Relaxed structures from a DFT study of a Si vacancy near the interface of pseudomorphic Si0.5Ge0.5 on Si(001)

They can include metastable forms and reference structures, such as a clean host or a free molecule. Learned potentials proposed many of the starting structures, and made any amorphous part.

A periodic cell (Ge60Si179, charge +2), relaxed in HSE06:
239
Lattice="12.174 0 0 0 12.174 0 0 0 33.1968" pbc="T T T"
Ge 7.907 0.599 0.692
Si 11.59 1.82 0.675
Si 3.043 3.023 0.732
Si 6.671 4.268 0.67
Ge 10.344 5.473 0.668
Ge 1.833 6.67 0.717
Si 5.463 7.969 0.688
Ge 9.115 9.164 0.703
Ge 0.628 10.312 0.699
Si 4.267 11.575 0.727
Ge 0.024 0.022 2.111
Si 3.651 1.208 2.112
Ge 7.245 2.455 2.109
Ge 10.995 3.629 2.1
Si 2.412 4.815 2.112
Ge 6.072 6.112 2.052
Ge 9.786 7.319 2.131
Si 1.228 8.498 2.124
Si 4.892 9.766 2.096
Si 8.476 10.964 2.127
Si 1.863 0.615 3.514
Si 5.441 1.791 3.518
Ge 9.124 3.043 3.522
Si 0.626 4.258 3.521
Ge 4.228 5.475 3.5
Ge 7.897 6.731 3.527
Si 11.638 7.88 3.519
Ge 3.057 9.152 3.509
Si 6.679 10.365 3.511
Ge 10.315 11.558 3.508
Si 6.078 -0.001 4.9
Ge 1.222 2.428 4.944
Ge 4.86 3.618 4.945
Si 0.023 6.064 4.887
Si 3.644 7.306 4.9
Si 7.282 8.566 4.896
Ge 10.992 9.701 4.906
Si 2.466 11.006 4.905
Ge 9.721 1.213 4.993
Ge 8.493 4.874 4.967
Si 7.844 0.618 6.328
Ge 10.394 5.477 6.347
Ge 1.842 6.658 6.312
Ge 5.471 7.902 6.289
Ge 9.12 9.089 6.322
Ge 0.644 10.422 6.335
Si 4.264 11.599 6.276
Si 11.575 1.815 6.376
Si 3.034 3.056 6.367
Si 6.683 4.218 6.356
Ge 3.656 1.216 7.745
Si 7.26 2.413 7.718
Si 10.992 3.625 7.726
Si 2.462 4.849 7.75
Ge 1.198 8.522 7.736
Ge 4.848 9.778 7.697
Ge 8.55 10.989 7.721
Si 0.008 0.042 7.787
Ge 6.077 6.05 7.754
Si 9.717 7.277 7.758
Si 5.482 1.867 9.146
Ge 9.13 3.012 9.078
Si 7.92 6.691 9.122
Ge 6.699 10.369 9.146
Si 10.382 11.547 9.139
Si 1.818 0.623 9.163
Ge 0.629 4.236 9.161
Si 4.242 5.44 9.155
Ge 11.524 7.899 9.184
Ge 3.031 9.152 9.177
Si 4.831 3.639 10.539
Ge 8.513 4.866 10.515
Si 2.4 11 10.534
Ge 6.111 0.064 10.573
Ge 9.742 1.178 10.553
Si 1.269 2.416 10.579
Si 0.034 6.072 10.569
Ge 3.654 7.264 10.582
Ge 7.312 8.496 10.561
Si 10.912 9.752 10.551
Ge 0.583 10.365 11.937
Ge 4.213 11.607 11.945
Si 7.938 0.618 12.008
Ge 11.608 1.799 11.979
Si 3.053 3.051 11.966
Ge 6.667 4.217 11.955
Ge 10.369 5.482 11.95
Si 1.82 6.633 11.976
Si 5.49 7.879 11.964
Si 9.124 9.183 11.955
Ge 1.206 8.487 13.345
Ge 4.886 9.728 13.328
Si 3.647 1.257 13.353
Si 7.334 2.419 13.377
Ge 10.956 3.641 13.422
Si 2.436 4.85 13.373
Ge 6.056 6.074 13.409
Ge 9.691 7.339 13.36
Si 8.56 10.978 13.352
Si 12.165 12.143 13.401
Ge 1.84 0.613 14.761
Ge 5.479 1.837 14.772
Si 9.088 3.054 14.792
Si 0.638 4.271 14.763
Si 4.22 5.454 14.803
Si 7.911 6.654 14.783
Ge 11.529 7.947 14.819
Ge 3.07 9.072 14.792
Ge 6.733 10.377 14.762
Si 10.349 11.55 14.765
Si 6.08 0.002 16.182
Ge 9.725 1.198 16.177
Ge 1.217 2.463 16.197
Si 4.861 3.669 16.179
Si 8.518 4.864 16.169
Ge 0.016 6.068 16.195
Si 3.652 7.258 16.206
Ge 7.319 8.49 16.176
Si 10.936 9.798 16.208
Ge 2.451 10.926 16.218
Si 6.691 4.269 17.528
Si 7.848 0.591 17.594
Si 11.545 1.832 17.587
Si 3.074 3.057 17.573
Si 10.327 5.452 17.558
Si 1.857 6.693 17.591
Si 5.487 7.893 17.581
Si 9.125 9.125 17.597
Si 0.581 10.351 17.59
Si 4.323 11.577 17.608
Si 12.147 0.004 18.927
Si 3.638 1.219 18.929
Si 7.297 2.455 18.911
Si 10.943 3.655 18.937
Si 2.446 4.863 18.941
Si 6.089 6.069 18.923
Si 9.774 7.297 18.916
Si 1.234 8.525 18.919
Si 4.863 9.713 18.921
Si 8.518 10.957 18.936
Si 7.913 6.739 20.247
Si 1.808 0.608 20.289
Si 5.484 1.807 20.26
Si 9.111 3.07 20.283
Si 0.607 4.261 20.285
Si 4.274 5.457 20.291
Si 11.588 7.911 20.293
Si 3.067 9.134 20.312
Si 10.312 11.574 20.319
Si 1.213 2.438 21.643
Si 8.515 4.906 21.648
Si 0.007 6.085 21.648
Si 3.65 7.285 21.646
Si 7.298 8.551 21.62
Si 10.966 9.742 21.641
Si 2.423 10.96 21.644
Si 6.089 0.034 21.677
Si 9.737 1.251 21.65
Si 4.876 3.634 21.663
Si 7.939 0.591 23.001
Si 11.568 1.837 23.009
Si 3.041 3.039 23
Si 6.7 4.27 22.997
Si 10.347 5.491 22.998
Si 1.825 6.694 23.01
Si 5.465 7.952 22.974
Si 9.12 9.173 22.977
Si 0.607 10.352 23.012
Si 4.263 11.533 22.988
Si 6.1 6.106 24.346
Si 9.72 7.312 24.345
Si 12.171 0.007 24.363
Si 3.667 1.223 24.352
Si 7.294 2.44 24.357
Si 10.955 3.663 24.362
Si 2.437 4.869 24.363
Si 1.215 8.524 24.362
Si 4.868 9.74 24.377
Si 8.525 10.96 24.383
Si 1.833 0.607 25.71
Si 5.482 1.824 25.718
Si 9.135 3.037 25.715
Si 0.608 4.269 25.72
Si 4.263 5.493 25.706
Si 7.912 6.705 25.718
Si 11.553 7.929 25.71
Si 3.035 9.132 25.725
Si 6.695 10.349 25.729
Si 10.355 11.571 25.733
Si 6.088 0.003 27.084
Si 9.741 1.221 27.088
Si 1.226 2.443 27.07
Si 4.877 3.663 27.069
Si 8.517 4.866 27.072
Si 12.164 6.096 27.073
Si 3.648 7.307 27.077
Si 7.302 8.523 27.087
Si 10.955 9.743 27.088
Si 2.435 10.963 27.078
Si 7.911 0.611 28.442
Si 11.577 1.829 28.436
Si 3.049 3.055 28.429
Si 6.697 4.259 28.439
Si 10.345 5.477 28.434
Si 1.819 6.706 28.435
Si 5.473 7.909 28.435
Si 9.126 9.134 28.445
Si 0.613 10.356 28.437
Si 4.259 11.57 28.437
Si 0.013 0.007 29.798
Si 3.652 1.226 29.792
Si 7.299 2.431 29.805
Si 10.963 3.653 29.796
Si 2.437 4.879 29.792
Si 6.079 6.083 29.796
Si 9.728 7.301 29.796
Si 1.219 8.534 29.796
Si 4.867 9.738 29.787
Si 8.519 10.963 29.804
Si 11.56 7.918 31.141
Si 10.357 11.576 31.147
Si 1.839 0.611 31.166
Si 5.466 1.831 31.165
Si 9.133 3.038 31.153
Si 0.621 4.256 31.153
Si 4.258 5.482 31.166
Si 7.898 6.695 31.156
Si 3.05 9.135 31.155
Si 6.683 10.35 31.151
Si 9.767 1.223 32.516
Si 1.237 2.437 32.529
Si 4.843 3.65 32.535
Si 8.485 4.855 32.5
Si 0.007 6.093 32.482
Si 3.669 7.321 32.519
Si 7.277 8.524 32.509
Si 10.955 9.747 32.493
Si 2.475 10.961 32.525
Si 6.054 12.166 32.511

A periodic cell (Ge60Si179, charge +1, net moment 1 μB), relaxed in HSE06:
239
Lattice="12.174 0 0 0 12.174 0 0 0 33.1968" pbc="T T T"
Ge 7.911 0.605 0.686
Si 11.594 1.827 0.669
Si 3.045 3.029 0.727
Si 6.672 4.275 0.667
Ge 10.347 5.48 0.664
Ge 1.836 6.677 0.713
Si 5.466 7.976 0.685
Ge 9.119 9.172 0.699
Ge 0.633 10.321 0.694
Si 4.27 11.582 0.722
Ge 0.026 0.028 2.108
Si 3.651 1.213 2.11
Ge 7.247 2.46 2.106
Ge 10.997 3.634 2.097
Si 2.413 4.82 2.11
Ge 6.073 6.118 2.051
Ge 9.788 7.324 2.129
Si 1.23 8.503 2.122
Si 4.893 9.772 2.094
Si 8.478 10.969 2.125
Si 1.865 0.616 3.514
Si 5.442 1.791 3.517
Ge 9.126 3.044 3.521
Si 0.627 4.259 3.52
Ge 4.229 5.476 3.5
Ge 7.899 6.732 3.527
Si 11.64 7.881 3.518
Ge 3.059 9.152 3.509
Si 6.681 10.366 3.51
Ge 10.318 11.559 3.507
Ge 1.223 2.427 4.945
Ge 4.86 3.617 4.946
Si 0.024 6.064 4.889
Si 3.644 7.304 4.903
Si 7.282 8.565 4.898
Ge 10.992 9.7 4.907
Si 2.465 11.005 4.907
Si 6.078 12.172 4.9
Ge 9.722 1.212 4.994
Ge 8.495 4.873 4.968
Si 7.846 0.612 6.329
Ge 1.843 6.653 6.317
Ge 5.472 7.897 6.293
Ge 9.121 9.082 6.325
Ge 0.644 10.414 6.34
Si 4.265 11.594 6.279
Si 11.576 1.809 6.379
Si 3.035 3.051 6.37
Si 6.685 4.213 6.359
Ge 10.396 5.471 6.352
Si 7.261 2.406 7.721
Si 10.994 3.617 7.732
Ge 1.195 8.512 7.745
Ge 4.846 9.772 7.703
Ge 8.548 10.982 7.724
Si 0.006 0.033 7.792
Ge 3.655 1.208 7.75
Si 2.462 4.841 7.756
Ge 6.078 6.043 7.76
Si 9.716 7.269 7.764
Si 5.484 1.855 9.15
Ge 9.131 2.999 9.084
Si 7.92 6.679 9.131
Si 10.381 11.535 9.145
Si 1.817 0.61 9.169
Ge 0.632 4.223 9.17
Si 4.243 5.429 9.162
Ge 11.521 7.882 9.198
Ge 3.029 9.142 9.186
Ge 6.698 10.357 9.152
Si 4.835 3.624 10.545
Ge 8.514 4.852 10.525
Si 2.395 10.988 10.546
Ge 6.109 0.051 10.58
Ge 9.739 1.164 10.561
Si 1.269 2.399 10.59
Si 0.029 6.051 10.585
Ge 3.652 7.251 10.591
Ge 7.31 8.484 10.569
Si 10.909 9.739 10.561
Si 7.936 0.599 12.018
Ge 11.605 1.782 11.989
Si 3.059 3.028 11.972
Ge 6.669 4.197 11.966
Ge 10.365 5.45 11.973
Si 1.818 6.617 11.985
Si 5.489 7.864 11.974
Si 9.121 9.166 11.967
Ge 0.577 10.352 11.95
Ge 4.214 11.591 11.954
Ge 4.887 9.712 13.34
Si 3.655 1.237 13.37
Si 7.335 2.397 13.393
Si 2.434 4.825 13.373
Ge 6.057 6.056 13.417
Ge 9.69 7.318 13.37
Ge 1.199 8.469 13.355
Si 8.558 10.961 13.367
Si 12.151 12.127 13.417
Ge 10.94 3.603 13.453
Ge 1.834 0.603 14.763
Ge 5.489 1.808 14.797
Si 9.077 2.991 14.839
Si 0.639 4.244 14.766
Si 4.218 5.424 14.802
Si 7.912 6.628 14.796
Ge 11.524 7.93 14.832
Ge 3.067 9.056 14.797
Ge 6.733 10.353 14.78
Si 10.34 11.533 14.79
Ge 1.203 2.441 16.212
Si 4.861 3.647 16.191
Si 8.516 4.83 16.178
Ge 0.019 6.042 16.192
Si 3.644 7.229 16.195
Ge 7.339 8.469 16.19
Si 10.918 9.772 16.223
Ge 2.427 10.909 16.22
Si 6.097 12.148 16.218
Ge 9.666 1.124 16.263
Si 6.695 4.229 17.543
Si 11.531 1.8 17.599
Si 3.066 3.044 17.581
Si 10.339 5.411 17.552
Si 1.853 6.679 17.593
Si 5.489 7.847 17.561
Si 9.135 9.106 17.633
Si 0.563 10.342 17.597
Si 4.298 11.595 17.599
Si 7.823 0.441 17.739
Si 4.726 9.663 18.812
Si 7.282 2.403 18.935
Si 10.942 3.627 18.945
Si 2.449 4.859 18.947
Si 6.11 6.046 18.933
Si 9.791 7.251 18.896
Si 1.217 8.514 18.915
Si 12.114 12.153 18.949
Si 3.631 1.224 18.955
Si 8.354 10.71 19.187
Si 7.942 6.737 20.248
Si 1.784 0.61 20.293
Si 5.458 1.847 20.304
Si 9.104 3.051 20.291
Si 0.605 4.26 20.286
Si 4.273 5.485 20.292
Si 11.58 7.903 20.296
Si 3.033 9.148 20.324
Si 10.277 11.534 20.326
Si 7.391 8.752 21.358
Si 8.524 4.904 21.638
Si 0.023 6.09 21.649
Si 3.681 7.321 21.639
Si 6.074 0.045 21.655
Si 9.722 1.228 21.654
Si 1.211 2.445 21.651
Si 4.867 3.676 21.666
Si 10.995 9.745 21.656
Si 2.437 10.991 21.657
Si 5.564 8.063 22.845
Si 9.121 9.182 22.939
Si 7.902 0.631 23.003
Si 11.557 1.841 23.003
Si 3.037 3.066 23.006
Si 6.704 4.302 22.996
Si 10.355 5.5 22.994
Si 1.847 6.718 23.003
Si 0.627 10.367 23.018
Si 4.266 11.599 23.002
Si 6.122 6.193 24.272
Si 9.721 7.338 24.319
Si 4.891 9.77 24.327
Si 8.524 10.979 24.346
Si 0 0.022 24.364
Si 3.652 1.252 24.363
Si 7.304 2.471 24.359
Si 10.958 3.674 24.358
Si 2.443 4.897 24.36
Si 1.23 8.539 24.362
Si 1.827 0.636 25.717
Si 5.483 1.856 25.712
Si 9.136 3.065 25.718
Si 0.611 4.291 25.714
Si 4.293 5.544 25.663
Si 7.917 6.731 25.697
Si 11.554 7.947 25.694
Si 3.066 9.15 25.698
Si 6.702 10.372 25.706
Si 10.347 11.584 25.715
Si 4.888 3.704 27.043
Si 6.092 0.024 27.066
Si 9.742 1.237 27.076
Si 1.222 2.467 27.072
Si 8.521 4.897 27.064
Si 12.163 6.119 27.063
Si 3.661 7.329 27.061
Si 7.308 8.546 27.068
Si 10.957 9.761 27.074
Si 2.448 10.978 27.058
Si 7.913 0.627 28.431
Si 11.574 1.847 28.431
Si 3.059 3.086 28.411
Si 6.702 4.281 28.429
Si 10.346 5.5 28.428
Si 1.827 6.725 28.418
Si 5.482 7.927 28.424
Si 9.129 9.151 28.434
Si 0.622 10.37 28.419
Si 4.267 11.588 28.424
Si 0.019 0.02 29.785
Si 3.659 1.248 29.774
Si 7.301 2.448 29.793
Si 10.96 3.671 29.789
Si 2.44 4.899 29.782
Si 6.083 6.101 29.789
Si 9.731 7.32 29.792
Si 1.224 8.55 29.784
Si 4.873 9.754 29.776
Si 8.522 10.978 29.794
Si 9.133 3.052 31.147
Si 0.623 4.27 31.143
Si 11.566 7.932 31.134
Si 3.055 9.149 31.145
Si 6.688 10.362 31.144
Si 10.363 11.586 31.137
Si 1.847 0.626 31.152
Si 5.469 1.845 31.155
Si 4.261 5.496 31.159
Si 7.901 6.709 31.152
Si 6.057 0.004 32.505
Si 9.771 1.233 32.508
Si 1.239 2.448 32.52
Si 4.844 3.661 32.528
Si 8.486 4.866 32.497
Si 0.009 6.103 32.476
Si 3.671 7.333 32.513
Si 7.279 8.536 32.506
Si 10.959 9.758 32.488
Si 2.479 10.974 32.515

A periodic cell (Ge60Si179), relaxed in HSE06:
239
Lattice="12.174 0 0 0 12.174 0 0 0 33.1968" pbc="T T T"
Ge 7.911 0.6 0.678
Si 11.593 1.822 0.66
Si 3.045 3.024 0.717
Si 6.673 4.269 0.651
Ge 10.345 5.473 0.651
Ge 1.834 6.669 0.702
Si 5.464 7.969 0.675
Ge 9.117 9.165 0.691
Ge 0.63 10.312 0.689
Si 4.27 11.576 0.716
Ge 6.076 6.112 2.042
Ge 0.026 0.025 2.103
Si 3.653 1.211 2.104
Ge 7.247 2.458 2.099
Ge 10.997 3.631 2.091
Si 2.415 4.815 2.104
Ge 9.789 7.318 2.123
Si 1.23 8.496 2.117
Si 4.895 9.766 2.088
Si 8.479 10.965 2.12
Si 1.865 0.619 3.512
Si 5.443 1.793 3.515
Ge 9.125 3.047 3.52
Si 0.628 4.259 3.517
Ge 4.232 5.474 3.496
Ge 7.899 6.732 3.524
Si 11.64 7.879 3.516
Ge 3.059 9.151 3.506
Si 6.682 10.367 3.508
Ge 10.318 11.56 3.506
Si 6.081 0.001 4.901
Ge 1.224 2.431 4.948
Si 0.026 6.065 4.891
Si 3.647 7.305 4.903
Si 7.284 8.566 4.897
Ge 10.995 9.702 4.907
Si 2.469 11.009 4.905
Ge 9.723 1.216 4.996
Ge 4.863 3.619 4.95
Ge 8.494 4.876 4.973
Si 7.847 0.621 6.336
Ge 1.845 6.659 6.321
Ge 5.473 7.903 6.297
Ge 9.121 9.09 6.329
Ge 0.647 10.424 6.34
Si 4.267 11.602 6.282
Si 11.577 1.819 6.386
Si 3.037 3.058 6.377
Si 6.685 4.22 6.371
Ge 10.396 5.479 6.358
Si 7.267 2.415 7.737
Si 10.995 3.628 7.744
Ge 1.201 8.525 7.747
Ge 4.851 9.781 7.709
Ge 8.552 10.991 7.733
Si 0.011 0.043 7.797
Ge 3.661 1.218 7.76
Si 2.463 4.85 7.767
Ge 6.075 6.053 7.774
Si 9.717 7.279 7.772
Ge 9.138 3.012 9.107
Si 7.92 6.692 9.143
Si 1.822 0.622 9.179
Si 5.488 1.87 9.167
Ge 0.631 4.238 9.186
Si 4.237 5.446 9.182
Ge 11.524 7.905 9.199
Ge 3.032 9.154 9.193
Ge 6.701 10.372 9.162
Si 10.386 11.55 9.155
Ge 8.514 4.869 10.546
Ge 6.113 0.065 10.597
Ge 9.755 1.174 10.586
Si 1.272 2.411 10.602
Si 4.835 3.642 10.567
Si 0.034 6.082 10.591
Ge 3.647 7.272 10.615
Ge 7.312 8.5 10.584
Si 10.915 9.759 10.574
Si 2.401 10.999 10.557
Si 7.943 0.616 12.036
Ge 11.628 1.784 12.022
Si 3.055 3.046 11.993
Ge 6.667 4.221 11.995
Ge 10.372 5.495 11.979
Si 1.803 6.655 12.016
Si 5.489 7.888 11.993
Si 9.124 9.193 11.979
Ge 0.586 10.366 11.967
Ge 4.217 11.601 11.971
Si 3.651 1.246 13.385
Si 7.332 2.41 13.414
Ge 10.963 3.645 13.435
Si 2.434 4.855 13.387
Ge 6.061 6.09 13.448
Ge 9.692 7.358 13.393
Ge 1.186 8.505 13.412
Ge 4.89 9.729 13.372
Si 8.562 10.981 13.392
Si 0.017 12.127 13.462
Ge 1.883 0.574 14.833
Ge 5.481 1.796 14.815
Si 9.1 3.062 14.807
Si 0.64 4.274 14.781
Si 4.213 5.451 14.82
Si 7.913 6.697 14.827
Ge 3.07 9.075 14.837
Ge 6.738 10.378 14.812
Si 10.353 11.554 14.807
Ge 11.486 7.99 14.895
Ge 9.732 1.22 16.199
Ge 1.236 2.463 16.212
Si 4.861 3.654 16.177
Si 8.524 4.882 16.167
Ge 0.001 6.073 16.211
Si 3.651 7.244 16.232
Ge 7.314 8.514 16.265
Si 10.854 9.832 16.327
Ge 2.537 10.904 16.341
Si 6.094 12.154 16.27
Si 6.694 4.27 17.498
Si 7.89 0.626 17.622
Si 11.563 1.854 17.592
Si 3.1 3.019 17.589
Si 10.306 5.494 17.575
Si 1.843 6.677 17.599
Si 5.455 7.868 17.618
Si 0.581 10.355 17.616
Si 9.004 9.273 17.789
Si 4.446 11.439 17.794
Si 12.167 0.027 18.94
Si 7.306 2.498 18.886
Si 10.941 3.68 18.936
Si 2.452 4.84 18.941
Si 6.083 6.027 18.898
Si 9.713 7.34 18.939
Si 1.219 8.51 18.933
Si 3.706 1.183 18.952
Si 5.116 9.539 19.242
Si 8.272 11.148 19.254
Si 1.845 0.602 20.285
Si 5.537 1.835 20.269
Si 9.119 3.075 20.281
Si 0.609 4.261 20.284
Si 4.271 5.449 20.29
Si 7.868 6.702 20.254
Si 11.557 7.918 20.29
Si 3.058 9.081 20.301
Si 10.327 11.632 20.307
Si 7.004 8.621 21.317
Si 6.396 12.085 21.328
Si 1.245 2.438 21.634
Si 4.896 3.636 21.648
Si 8.502 4.897 21.636
Si 12.154 6.084 21.639
Si 10.923 9.766 21.612
Si 2.471 10.937 21.617
Si 9.789 1.284 21.668
Si 3.6 7.25 21.66
Si 8.951 9.191 22.789
Si 4.446 11.514 22.79
Si 5.449 7.9 22.94
Si 7.946 0.631 22.951
Si 11.607 1.865 23.011
Si 3.07 3.031 22.986
Si 6.701 4.268 22.997
Si 10.324 5.496 22.985
Si 1.79 6.665 23.012
Si 0.608 10.352 22.97
Si 3.747 1.157 24.236
Si 9.648 7.372 24.236
Si 0.015 0.003 24.334
Si 7.31 2.435 24.329
Si 6.088 6.099 24.327
Si 1.202 8.527 24.333
Si 4.886 9.742 24.285
Si 8.51 10.959 24.29
Si 10.961 3.681 24.355
Si 2.435 4.849 24.354
Si 1.889 0.591 25.634
Si 11.504 7.942 25.638
Si 5.489 1.816 25.676
Si 9.137 3.038 25.692
Si 0.611 4.268 25.713
Si 4.262 5.487 25.689
Si 7.908 6.711 25.68
Si 3.05 9.147 25.66
Si 6.697 10.348 25.669
Si 10.344 11.555 25.668
Si 9.742 1.205 27.043
Si 1.25 2.418 27.021
Si 4.876 3.649 27.036
Si 8.523 4.874 27.039
Si 12.146 6.118 27.026
Si 3.651 7.321 27.033
Si 7.301 8.53 27.045
Si 10.947 9.745 27.046
Si 2.447 10.96 27.036
Si 6.093 12.168 27.042
Si 7.913 0.605 28.408
Si 11.589 1.81 28.387
Si 3.052 3.049 28.402
Si 6.699 4.258 28.404
Si 10.345 5.48 28.406
Si 1.812 6.723 28.388
Si 5.474 7.914 28.402
Si 9.123 9.136 28.413
Si 0.615 10.355 28.393
Si 4.266 11.568 28.405
Si 2.432 4.886 29.75
Si 0.017 0 29.769
Si 3.656 1.222 29.768
Si 7.304 2.43 29.772
Si 10.972 3.643 29.753
Si 6.078 6.084 29.763
Si 9.728 7.304 29.771
Si 1.219 8.54 29.767
Si 4.87 9.738 29.763
Si 8.52 10.962 29.78
Si 1.842 0.607 31.144
Si 5.47 1.831 31.141
Si 9.142 3.035 31.121
Si 0.623 4.256 31.121
Si 4.254 5.484 31.135
Si 7.897 6.696 31.132
Si 11.561 7.921 31.118
Si 3.05 9.138 31.133
Si 6.685 10.35 31.131
Si 10.361 11.574 31.124
Si 9.772 1.223 32.495
Si 1.24 2.438 32.507
Si 4.843 3.652 32.511
Si 8.49 4.852 32.475
Si 0.008 6.091 32.459
Si 3.669 7.321 32.499
Si 7.278 8.523 32.493
Si 10.958 9.747 32.477
Si 2.477 10.961 32.51
Si 6.057 12.168 32.495
